Relaxed structures: I-42d MgGeAs2(001) on P-4m2 InGaAs2(001) [zincblende (100)]

1 cell of MgGeAs2(001) on 2 of InGaAs2(001), with [100] along [110]; the film is strained by −1.8% and −1.8% in the plane and +2.4% along its normal. The learned potential PET-MAD placed the film on the substrate, for up to three pairs of terminations. DFT then relaxed up to 6 Å on each side of the interface, with the rest of the substrate held and the rest of the film rigid, and the same atoms of each slab alone.

The interface (32 As, 8 Ga, 8 Ge, 8 In and 8 Mg atoms), relaxed in r2SCAN+rVV10:
64
Lattice="4.1287 4.1287 0 -4.1287 4.1287 0 0 0 60.48" pbc="T T F"
In 0 0.005 7.559
As 0.001 2.473 7.808
As 0.002 5.793 7.81
Ga -2.065 2.064 9.259
Ga 2.063 2.063 9.259
As -2.076 4.127 10.657
As 2.077 4.128 10.655
In 0 0 12.254
In 0 4.129 12.254
As 0 2.064 13.856
As 0 6.193 13.856
Ga -2.064 2.064 15.218
Ga 2.064 2.064 15.218
As -2.064 4.129 16.581
As 2.064 4.129 16.581
In 0 0 18.183
In 0 4.129 18.183
As 0 2.064 19.785
As 0 6.193 19.785
Ga -2.064 2.064 21.147
Ga 2.064 2.064 21.147
As -2.064 4.129 22.51
As 2.064 4.129 22.51
In 0 0 24.112
In 0 4.129 24.112
As -0.026 2.077 25.664
As -0.053 6.176 25.755
Ga 2.083 6.15 27.042
Ga 1.943 2.18 27.106
As -1.97 4.146 28.362
As 2.458 4.149 28.478
In 0.261 4.76 29.717
As -3.121 3.296 30.34
Mg 2.853 3.96 31.312
Ge -1.158 3.769 31.759
As -1.513 5.894 32.898
As -1.242 1.779 33.084
Mg 0.637 5.904 34.385
Ge 0.748 1.743 34.466
As 0.814 3.745 35.838
As -3.471 3.897 35.861
Mg -1.331 3.841 37.261
Ge 2.798 3.84 37.264
As -1.427 1.682 38.678
As -1.236 5.999 38.679
Mg 0.731 1.774 40.093
Ge 0.733 5.903 40.097
As -3.3 3.744 41.512
As 0.638 3.933 41.512
Ge -1.331 3.84 42.931
Mg 2.798 3.841 42.928
As -1.236 1.87 44.347
As -1.427 5.811 44.345
Ge 0.733 1.774 45.765
Mg 0.731 5.903 45.76
As 0.829 3.744 47.18
As -3.49 3.933 47.18
Mg -1.359 3.785 48.643
Ge 2.817 3.861 48.563
As -1.278 6.031 49.987
As -1.329 1.617 50.131
Ge 0.665 5.365 51.202
Mg 0.854 2.119 51.636
As -0.122 4.126 52.931

The strained slab of I-42d MgGeAs2(001) alone (16 As, 8 Ge and 8 Mg atoms), relaxed in r2SCAN+rVV10:
32
Lattice="4.1287 4.1287 0 -4.1287 4.1287 0 0 0 35.84" pbc="T T F"
As 0.965 6.978 6.593
Mg 3.089 3.995 7.761
Ge -1.872 3.741 8.221
As -1.538 5.901 9.268
As -1.197 1.823 9.468
Mg 0.648 5.851 10.712
Ge 0.754 1.78 10.893
As -3.489 3.873 12.219
As 0.815 3.763 12.26
Mg -1.337 3.839 13.656
Ge 2.791 3.838 13.659
As -1.434 1.68 15.073
As -1.243 5.997 15.075
Mg 0.725 1.772 16.488
Ge 0.727 5.901 16.493
As -3.307 3.742 17.908
As 0.631 3.931 17.908
Ge -1.337 3.838 19.326
Mg 2.791 3.839 19.324
As -1.243 1.868 20.742
As -1.434 5.809 20.74
Ge 0.727 1.772 22.16
Mg 0.725 5.901 22.156
As 0.822 3.742 23.575
As -3.497 3.931 23.575
Mg -1.365 3.783 25.038
Ge 2.81 3.859 24.958
As -1.285 6.029 26.382
As -1.335 1.615 26.526
Ge 0.659 5.363 27.598
Mg 0.848 2.117 28.032
As -0.129 4.124 29.326

The interface (32 As, 8 Ga, 8 Ge, 8 In and 8 Mg atoms), relaxed in r2SCAN+rVV10:
64
Lattice="4.1287 4.1287 0 -4.1287 4.1287 0 0 0 60.48" pbc="T T F"
Ga -2.064 6.188 7.53
As -2.066 3.893 7.562
As 2.061 4.356 7.561
In -0.003 8.253 9.249
In -0.003 4.122 9.252
As -0.003 2.058 10.87
As 0.005 6.189 10.871
Ga -2.064 2.064 12.224
Ga 2.064 2.064 12.224
As -2.064 4.129 13.587
As 2.064 4.129 13.587
In 0 0 15.188
In 0 4.129 15.188
As 0 2.064 16.79
As 0 6.193 16.79
Ga -2.064 2.064 18.153
Ga 2.064 2.064 18.153
As -2.064 4.129 19.516
As 2.064 4.129 19.516
In 0 0 21.117
In 0 4.129 21.117
As 0 2.064 22.719
As 0 6.193 22.719
Ga -2.064 2.064 24.082
Ga 2.064 2.064 24.082
As 2.05 4.133 25.386
As -2.121 4.125 25.493
In 0.027 4.122 27.001
In 3.997 4.259 27.084
As 0.224 6.237 28.556
As 0.3 2.127 28.689
Ga -1.769 2.644 29.798
As -0.963 5.255 30.442
Mg 0.926 1.996 31.355
Ge 1.039 5.908 31.769
As -3.409 3.904 32.919
As 1.023 3.932 33.125
Mg -1.245 3.902 34.399
Ge 3.002 3.87 34.511
As -1.059 1.749 35.869
As -1.22 6.016 35.892
Ge 0.923 1.843 37.297
Mg 0.923 5.973 37.294
As 0.827 3.814 38.71
As -3.112 4.002 38.712
Ge -1.142 3.906 40.13
Mg 2.985 3.906 40.126
As -1.237 1.935 41.545
As -1.046 5.875 41.545
Mg 0.923 1.844 42.961
Ge 0.923 5.971 42.964
As -3.302 3.814 44.378
As 1.017 4.002 44.38
Mg -1.144 3.906 45.793
Ge 2.987 3.906 45.797
As -1.046 1.747 47.213
As -1.237 6.064 47.212
Ge 0.942 1.863 48.595
Mg 0.895 5.917 48.675
As -3.153 4.034 50.019
As 0.925 3.749 50.164
Ge -1.21 3.368 51.235
Mg 3.108 4.25 51.669
As -1.997 2.129 52.964
